Relaxed structures from a DFT study of the bcc W(110) / 12.3 N atoms per nm² / bcc W(110) junction

They can include metastable forms and reference structures, such as a clean host or a free molecule. Learned potentials proposed many of the starting structures, and made any amorphous part.

The stack (N7W79), relaxed in r2SCAN under constraints:
86
Lattice="7.7624 0 0 2.5875 7.3185 0 0 0 34" pbc="T T F"
W 3.881 0 6.5
W 1.294 0.915 6.5
W 6.469 1.83 6.5
W 3.881 2.744 6.5
W 1.294 3.659 6.5
W 6.469 4.574 6.5
W 3.881 5.489 6.5
W 9.056 6.404 6.5
W 0 0 8.741
W 5.175 0.915 8.741
W 2.587 1.83 8.741
W 7.762 2.744 8.741
W 5.175 3.659 8.741
W 2.587 4.574 8.741
W 7.762 5.489 8.741
W 5.175 6.404 8.741
W 1.295 0.911 10.986
W 6.476 1.827 10.988
W 3.883 2.74 10.985
W 1.293 3.657 10.985
W 6.474 4.57 10.977
W 3.879 5.489 10.991
W 9.06 6.4 10.987
W 6.472 7.314 10.983
W 5.194 0.894 13.229
W 2.591 1.817 13.213
W 7.781 2.727 13.233
W 5.19 3.652 13.219
W 2.576 4.556 13.227
W 7.783 5.475 13.245
W 5.195 6.385 13.216
W 2.597 7.301 13.256
W 3.93 0.064 15.42
W 6.497 1.795 15.439
W 3.898 2.727 15.407
W 3.874 5.427 15.417
W 1.348 0.782 15.475
W 1.308 3.488 15.543
W 6.502 4.583 15.453
W 9.147 6.272 15.6
N 7.482 0.577 16.757
N 4.869 1.553 16.796
N 4.88 4.311 16.85
N 7.329 6.079 16.832
N 7.336 3.257 16.897
W 2.86 4.083 17.741
W 5.511 6.058 17.918
W 5.516 0.166 18.228
W 8.397 1.985 18.167
W 8.155 4.714 18.212
W 2.82 6.55 18.244
N 1.962 0.432 18.303
W 5.687 2.978 18.265
N 3.773 3.082 19.172
W 4.465 4.717 20.348
W 1.884 0.147 20.366
W 7.072 1.038 20.445
W 1.961 2.941 20.369
W 7.024 6.518 20.436
W 4.558 1.855 20.539
W 7.063 3.758 20.461
W 9.584 5.635 20.472
W 5.781 0.093 22.708
W 3.171 1.017 22.675
W 8.373 1.938 22.656
W 5.766 2.852 22.681
W 3.186 3.769 22.663
W 8.351 4.671 22.686
W 5.758 5.595 22.666
W 3.188 6.508 22.657
W 1.894 0.105 24.918
W 7.069 1.02 24.918
W 4.481 1.935 24.918
W 1.894 2.85 24.918
W 7.069 3.764 24.918
W 4.481 4.679 24.918
W 9.656 5.594 24.918
W 7.069 6.509 24.918
W 5.775 0.105 27.159
W 3.187 1.02 27.159
W 8.362 1.935 27.159
W 5.775 2.85 27.159
W 3.187 3.764 27.159
W 8.362 4.679 27.159
W 5.775 5.594 27.159
W 3.187 6.509 27.159

One of the parted halves (N4W40), relaxed in r2SCAN with the first 16 atoms held:
44
Lattice="7.7624 0 0 2.5875 7.3185 0 0 0 34" pbc="T T F"
W 3.881 0 6.5
W 1.294 0.915 6.5
W 6.469 1.83 6.5
W 3.881 2.744 6.5
W 1.294 3.659 6.5
W 6.469 4.574 6.5
W 3.881 5.489 6.5
W 9.056 6.404 6.5
W 0 0 8.741
W 5.175 0.915 8.741
W 2.587 1.83 8.741
W 7.762 2.744 8.741
W 5.175 3.659 8.741
W 2.587 4.574 8.741
W 7.762 5.489 8.741
W 5.175 6.404 8.741
W 3.876 0 10.974
W 1.301 0.912 10.978
W 6.469 1.829 10.986
W 3.885 2.747 10.985
W 1.297 3.662 10.983
W 6.468 4.58 10.993
W 3.886 5.493 10.988
W 9.045 6.41 10.971
W 7.746 0.026 13.232
W 5.151 0.894 13.214
W 2.59 1.835 13.237
W 7.78 2.748 13.187
W 2.603 4.617 13.175
W 7.733 5.47 13.235
W 5.159 6.405 13.246
W 5.192 3.642 13.27
W 3.816 2.803 15.361
W 1.427 3.728 15.383
W 9.116 6.346 15.419
W 1.151 1.017 15.455
W 6.224 1.731 15.546
W 6.635 4.392 15.512
W 3.986 5.512 15.507
W 6.44 7.26 15.569
N 7.747 2.748 16.341
N 5.649 5.739 16.542
N 2.832 6.907 16.533
N 4.647 1.391 16.615

One of the parted halves (N3W40), relaxed in r2SCAN with the first 16 atoms held:
43
Lattice="7.7624 0 0 2.5875 7.3185 0 0 0 34" pbc="T T F"
W 0.001 0 25.067
W 5.176 0.915 25.067
W 2.588 1.83 25.067
W 7.763 2.745 25.067
W 5.176 3.66 25.067
W 2.588 4.574 25.067
W 7.763 5.489 25.067
W 5.176 6.404 25.067
W 3.882 0 27.308
W 1.295 0.915 27.308
W 6.469 1.83 27.308
W 3.882 2.745 27.308
W 1.295 3.66 27.308
W 6.469 4.574 27.308
W 3.882 5.489 27.308
W 9.057 6.404 27.308
N 2.046 2.286 17.19
N 3.011 6.657 17.273
N 5.173 3.637 17.493
W 1.227 0.861 18.21
W 3.665 2.583 18.279
W 4.049 5.295 18.268
W 6.343 1.98 18.424
W 9.025 3.722 18.437
W 6.632 4.654 18.403
W 9.128 6.44 18.367
W 6.526 7.242 18.455
W 2.615 4.561 20.539
W 5.172 6.392 20.537
W 5.162 0.934 20.562
W 2.561 1.816 20.601
W 7.768 2.742 20.562
W 5.187 3.663 20.624
W 7.792 5.514 20.646
W 10.342 7.309 20.578
W 3.876 0.004 22.83
W 1.292 0.911 22.827
W 6.474 1.824 22.827
W 3.884 2.744 22.822
W 1.3 3.661 22.829
W 6.471 4.575 22.819
W 3.881 5.493 22.822
W 9.063 6.41 22.826

One of the parted halves (N3W40), relaxed in r2SCAN with the first 16 atoms held:
43
Lattice="7.7624 0 0 2.5875 7.3185 0 0 0 34" pbc="T T F"
W 3.881 0 6.5
W 1.294 0.915 6.5
W 6.469 1.83 6.5
W 3.881 2.744 6.5
W 1.294 3.659 6.5
W 6.469 4.574 6.5
W 3.881 5.489 6.5
W 9.056 6.404 6.5
W 0 0 8.741
W 5.175 0.915 8.741
W 2.587 1.83 8.741
W 7.762 2.744 8.741
W 5.175 3.659 8.741
W 2.587 4.574 8.741
W 7.762 5.489 8.741
W 5.175 6.404 8.741
W 1.297 0.908 10.982
W 6.47 1.827 10.986
W 3.886 2.744 10.979
W 1.294 3.659 10.989
W 6.467 4.577 10.986
W 3.887 5.494 10.982
W 9.05 6.406 10.978
W 6.465 7.313 10.981
W 7.748 0.017 13.246
W 5.146 0.899 13.207
W 2.591 1.824 13.246
W 7.773 2.746 13.184
W 2.616 4.596 13.162
W 5.165 6.392 13.231
W 5.2 3.644 13.269
W 7.758 5.475 13.27
W 1.166 1.062 15.384
W 3.848 2.804 15.371
W 1.455 3.736 15.404
W 3.95 5.521 15.441
W 9.111 6.324 15.352
W 6.25 1.665 15.529
W 6.634 4.376 15.54
W 6.4 7.261 15.599
N 7.758 2.718 16.315
N 5.596 5.738 16.535
N 4.632 1.368 16.619

One of the parted halves (N4W40), relaxed in r2SCAN with the first 16 atoms held:
44
Lattice="7.7624 0 0 2.5875 7.3185 0 0 0 34" pbc="T T F"
W 0.001 0 25.067
W 5.176 0.915 25.067
W 2.588 1.83 25.067
W 7.763 2.745 25.067
W 5.176 3.66 25.067
W 2.588 4.574 25.067
W 7.763 5.489 25.067
W 5.176 6.404 25.067
W 3.882 0 27.308
W 1.295 0.915 27.308
W 6.469 1.83 27.308
W 3.882 2.745 27.308
W 1.295 3.66 27.308
W 6.469 4.574 27.308
W 3.882 5.489 27.308
W 9.057 6.404 27.308
N 2.86 6.672 17.195
N 7.45 3.128 17.275
N 7.293 6.163 17.264
N 2.584 1.817 17.47
W 8.993 6.397 18.238
W 3.766 0.219 18.298
W 1.121 0.721 18.267
W 6.524 4.67 18.299
W 6.436 1.91 18.388
W 3.989 2.85 18.425
W 1.342 3.496 18.353
W 3.913 5.41 18.448
W 5.163 6.428 20.54
W 5.148 0.896 20.571
W 2.596 1.848 20.624
W 7.782 2.724 20.573
W 5.221 3.661 20.633
W 2.592 4.578 20.57
W 7.759 5.475 20.562
W 10.32 7.306 20.594
W 3.887 0 22.814
W 1.293 0.918 22.822
W 6.471 1.819 22.838
W 3.884 2.748 22.824
W 9.056 3.669 22.832
W 6.475 4.578 22.819
W 3.886 5.494 22.821
W 9.053 6.401 22.834

One of the parted halves (N2W40), relaxed in r2SCAN with the first 16 atoms held:
42
Lattice="7.7624 0 0 2.5875 7.3185 0 0 0 34" pbc="T T F"
W 3.881 0 6.5
W 1.294 0.915 6.5
W 6.469 1.83 6.5
W 3.881 2.744 6.5
W 1.294 3.659 6.5
W 6.469 4.574 6.5
W 3.881 5.489 6.5
W 9.056 6.404 6.5
W 0 0 8.741
W 5.175 0.915 8.741
W 2.587 1.83 8.741
W 7.762 2.744 8.741
W 5.175 3.659 8.741
W 2.587 4.574 8.741
W 7.762 5.489 8.741
W 5.175 6.404 8.741
W 3.881 0 10.982
W 1.297 0.913 10.98
W 6.472 1.827 10.989
W 3.882 2.745 10.981
W 1.294 3.659 10.993
W 6.469 4.574 10.981
W 3.878 5.492 10.989
W 9.053 6.406 10.98
W 0 0 13.245
W 5.186 0.926 13.215
W 2.602 1.814 13.249
W 7.772 2.748 13.201
W 5.175 3.659 13.246
W 2.578 4.571 13.201
W 7.749 5.505 13.249
W 5.165 6.393 13.215
W 1.236 0.987 15.362
W 3.819 2.81 15.413
W 1.294 3.66 15.383
W 6.532 4.508 15.413
W 9.115 6.333 15.362
W 6.42 1.823 15.458
W 3.931 5.497 15.459
W 3.881 0 15.59
N 4.805 1.434 16.559
N 5.546 5.884 16.559

One of the parted halves (N5W40), relaxed in r2SCAN with the first 16 atoms held:
45
Lattice="7.7624 0 0 2.5875 7.3185 0 0 0 34" pbc="T T F"
W 0.001 0 25.067
W 5.176 0.915 25.067
W 2.588 1.83 25.067
W 7.763 2.745 25.067
W 5.176 3.66 25.067
W 2.588 4.574 25.067
W 7.763 5.489 25.067
W 5.176 6.404 25.067
W 3.882 0 27.308
W 1.295 0.915 27.308
W 6.469 1.83 27.308
W 3.882 2.745 27.308
W 1.295 3.66 27.308
W 6.469 4.574 27.308
W 3.882 5.489 27.308
W 9.057 6.404 27.308
N 4.887 4.242 17.18
N 2.806 6.748 17.184
N 7.552 2.978 17.289
N 7.309 6.152 17.258
N 2.64 1.764 17.529
W 6.559 4.616 18.234
W 3.785 0.198 18.308
W 1.115 0.757 18.288
W 4.068 2.879 18.301
W 8.984 6.374 18.259
W 6.469 1.85 18.417
W 1.374 3.522 18.393
W 3.873 5.473 18.391
W 5.178 6.418 20.522
W 5.138 0.899 20.571
W 2.589 1.835 20.641
W 7.783 2.729 20.586
W 5.206 3.66 20.604
W 2.601 4.566 20.572
W 7.77 5.475 20.587
W 10.329 7.303 20.603
W 1.299 0.916 22.82
W 6.468 1.824 22.836
W 3.885 2.744 22.826
W 1.298 3.669 22.836
W 6.479 4.579 22.819
W 3.889 5.49 22.816
W 9.051 6.399 22.83
W 6.474 7.315 22.821

One of the parted halves (N4W40), relaxed in r2SCAN with the first 16 atoms held:
44
Lattice="7.7624 0 0 2.5875 7.3185 0 0 0 34" pbc="T T F"
W 3.881 0 6.5
W 1.294 0.915 6.5
W 6.469 1.83 6.5
W 3.881 2.744 6.5
W 1.294 3.659 6.5
W 6.469 4.574 6.5
W 3.881 5.489 6.5
W 9.056 6.404 6.5
W 0 0 8.741
W 5.175 0.915 8.741
W 2.587 1.83 8.741
W 7.762 2.744 8.741
W 5.175 3.659 8.741
W 2.587 4.574 8.741
W 7.762 5.489 8.741
W 5.175 6.404 8.741
W 3.87 0.006 10.971
W 1.288 0.915 10.974
W 6.476 1.826 10.978
W 3.882 2.743 10.986
W 1.298 3.661 10.985
W 6.472 4.576 10.983
W 3.881 5.495 10.993
W 9.061 6.408 10.989
W 7.747 0.001 13.246
W 5.159 0.94 13.232
W 2.565 1.809 13.214
W 7.765 2.749 13.237
W 5.193 3.663 13.187
W 7.778 5.531 13.175
W 5.146 6.385 13.235
W 2.605 4.556 13.27
W 8.991 3.717 15.362
W 6.603 4.642 15.383
W 6.53 7.261 15.419
W 6.327 1.931 15.455
W 3.638 2.646 15.546
W 4.048 5.308 15.512
W 9.162 6.426 15.507
W 1.266 0.857 15.568
N 5.16 3.663 16.341
N 5.42 0.502 16.533
N 3.062 6.654 16.542
N 2.062 2.305 16.615

One of the parted halves (N3W40), relaxed in r2SCAN with the first 16 atoms held:
43
Lattice="7.7624 0 0 2.5875 7.3185 0 0 0 34" pbc="T T F"
W 0.001 0 25.067
W 5.176 0.915 25.067
W 2.588 1.83 25.067
W 7.763 2.745 25.067
W 5.176 3.66 25.067
W 2.588 4.574 25.067
W 7.763 5.489 25.067
W 5.176 6.404 25.067
W 3.882 0 27.308
W 1.295 0.915 27.308
W 6.469 1.83 27.308
W 3.882 2.745 27.308
W 1.295 3.66 27.308
W 6.469 4.574 27.308
W 3.882 5.489 27.308
W 9.057 6.404 27.308
N 7.218 5.946 17.189
N 5.595 2.997 17.273
N 2.583 7.293 17.493
W 6.399 4.519 18.209
W 6.633 1.634 18.268
W 8.837 6.242 18.279
W 3.848 0.062 18.437
W 1.454 0.994 18.404
W 3.95 2.78 18.367
W 3.752 5.639 18.424
W 1.348 3.582 18.456
W 5.2 0.901 20.539
W 7.757 2.733 20.538
W 0.01 0.003 20.624
W 2.615 1.854 20.646
W 5.165 3.65 20.577
W 2.572 4.593 20.562
W 7.733 5.475 20.601
W 5.178 6.4 20.562
W 3.886 0.001 22.829
W 1.295 0.915 22.819
W 6.467 1.833 22.822
W 3.887 2.751 22.826
W 9.05 3.663 22.83
W 6.465 4.57 22.827
W 3.885 5.483 22.826
W 9.058 6.403 22.822

One of the parted halves (N3W40), relaxed in r2SCAN with the first 16 atoms held:
43
Lattice="7.7624 0 0 2.5875 7.3185 0 0 0 34" pbc="T T F"
W 3.881 0 6.5
W 1.294 0.915 6.5
W 6.469 1.83 6.5
W 3.881 2.744 6.5
W 1.294 3.659 6.5
W 6.469 4.574 6.5
W 3.881 5.489 6.5
W 9.056 6.404 6.5
W 0 0 8.741
W 5.175 0.915 8.741
W 2.587 1.83 8.741
W 7.762 2.744 8.741
W 5.175 3.659 8.741
W 2.587 4.574 8.741
W 7.762 5.489 8.741
W 5.175 6.404 8.741
W 3.876 0.002 10.979
W 1.291 0.909 10.981
W 6.473 1.822 10.982
W 3.884 2.742 10.986
W 1.3 3.658 10.979
W 6.47 4.573 10.989
W 3.88 5.491 10.986
W 9.063 6.408 10.982
W 5.162 0.931 13.246
W 2.56 1.812 13.207
W 7.767 2.738 13.246
W 5.187 3.659 13.184
W 7.792 5.51 13.162
W 10.342 7.306 13.231
W 2.614 4.557 13.269
W 5.172 6.389 13.271
W 6.343 1.974 15.384
W 9.025 3.717 15.371
W 6.631 4.649 15.404
W 9.128 6.434 15.441
W 6.526 7.237 15.353
W 3.665 2.579 15.53
W 4.048 5.29 15.54
W 1.228 0.856 15.599
N 5.173 3.631 16.316
N 3.01 6.652 16.536
N 2.048 2.281 16.619

One of the parted halves (N4W40), relaxed in r2SCAN with the first 16 atoms held:
44
Lattice="7.7624 0 0 2.5875 7.3185 0 0 0 34" pbc="T T F"
W 0.001 0 25.067
W 5.176 0.915 25.067
W 2.588 1.83 25.067
W 7.763 2.745 25.067
W 5.176 3.66 25.067
W 2.588 4.574 25.067
W 7.763 5.489 25.067
W 5.176 6.404 25.067
W 3.882 0 27.308
W 1.295 0.915 27.308
W 6.469 1.83 27.308
W 3.882 2.745 27.308
W 1.295 3.66 27.308
W 6.469 4.574 27.308
W 3.882 5.489 27.308
W 9.057 6.404 27.308
N 5.444 0.268 17.195
N 4.86 4.043 17.275
N 4.702 7.077 17.264
N 7.755 2.733 17.471
W 6.402 7.311 18.237
W 1.176 1.135 18.299
W 6.293 1.636 18.268
W 3.933 5.586 18.299
W 3.846 2.825 18.388
W 1.399 3.766 18.427
W 6.515 4.411 18.353
W 9.085 6.326 18.449
W 7.748 0.025 20.541
W 5.143 0.902 20.594
W 2.558 1.81 20.571
W 7.768 2.763 20.624
W 5.192 3.639 20.574
W 2.631 4.576 20.634
W 7.765 5.492 20.571
W 5.169 6.389 20.561
W 1.299 0.915 22.814
W 6.467 1.833 22.823
W 3.883 2.734 22.838
W 1.296 3.663 22.825
W 6.468 4.584 22.832
W 3.887 5.493 22.82
W 9.06 6.409 22.822
W 6.465 7.316 22.834

One of the parted halves (N2W40), relaxed in r2SCAN with the first 16 atoms held:
42
Lattice="7.7624 0 0 2.5875 7.3185 0 0 0 34" pbc="T T F"
W 3.881 0 6.5
W 1.294 0.915 6.5
W 6.469 1.83 6.5
W 3.881 2.744 6.5
W 1.294 3.659 6.5
W 6.469 4.574 6.5
W 3.881 5.489 6.5
W 9.056 6.404 6.5
W 0 0 8.741
W 5.175 0.915 8.741
W 2.587 1.83 8.741
W 7.762 2.744 8.741
W 5.175 3.659 8.741
W 2.587 4.574 8.741
W 7.762 5.489 8.741
W 5.175 6.404 8.741
W 3.884 0.002 10.972
W 1.296 0.914 10.989
W 6.466 1.834 10.993
W 3.882 2.746 10.982
W 9.053 3.658 10.973
W 6.466 4.574 10.981
W 3.885 5.484 10.988
W 9.055 6.401 10.989
W 7.759 0.005 13.208
W 2.612 1.852 13.177
W 2.575 4.582 13.244
W 7.733 5.473 13.178
W 5.172 6.417 13.245
W 5.187 0.906 13.268
W 7.766 2.73 13.265
W 5.172 3.663 13.252
W 1.436 1.004 15.426
W 1.296 3.644 15.369
W 3.769 5.646 15.404
W 8.924 6.296 15.427
W 6.481 7.312 15.367
W 3.944 2.777 15.462
W 6.419 4.523 15.461
W 6.589 1.658 15.577
N 7.748 0.019 16.399
N 5.575 3.094 16.532

One of the parted halves (N5W40), relaxed in r2SCAN with the first 16 atoms held:
45
Lattice="7.7624 0 0 2.5875 7.3185 0 0 0 34" pbc="T T F"
W 0.001 0 25.067
W 5.176 0.915 25.067
W 2.588 1.83 25.067
W 7.763 2.745 25.067
W 5.176 3.66 25.067
W 2.588 4.574 25.067
W 7.763 5.489 25.067
W 5.176 6.404 25.067
W 3.882 0 27.308
W 1.295 0.915 27.308
W 6.469 1.83 27.308
W 3.882 2.745 27.308
W 1.295 3.66 27.308
W 6.469 4.574 27.308
W 3.882 5.489 27.308
W 9.057 6.404 27.308
N 5.467 0.329 17.181
N 2.373 5.14 17.186
N 2.802 1.592 17.288
N 5.631 5.739 17.258
N 7.713 2.807 17.526
W 6.381 7.274 18.236
W 6.285 1.693 18.301
W 1.474 3.814 18.29
W 6.567 4.373 18.307
W 3.956 5.516 18.26
W 1.216 1.05 18.393
W 3.883 2.723 18.417
W 9.068 6.417 18.39
W 7.762 5.474 20.522
W 7.751 0.008 20.572
W 5.147 0.913 20.605
W 2.57 1.844 20.586
W 7.763 2.739 20.64
W 5.214 3.674 20.571
W 2.611 4.589 20.604
W 5.17 6.416 20.588
W 1.291 0.906 22.836
W 6.467 1.83 22.826
W 3.884 2.749 22.837
W 9.053 3.658 22.82
W 6.465 4.578 22.821
W 3.888 5.493 22.831
W 9.051 6.403 22.817
W 6.46 7.313 22.819
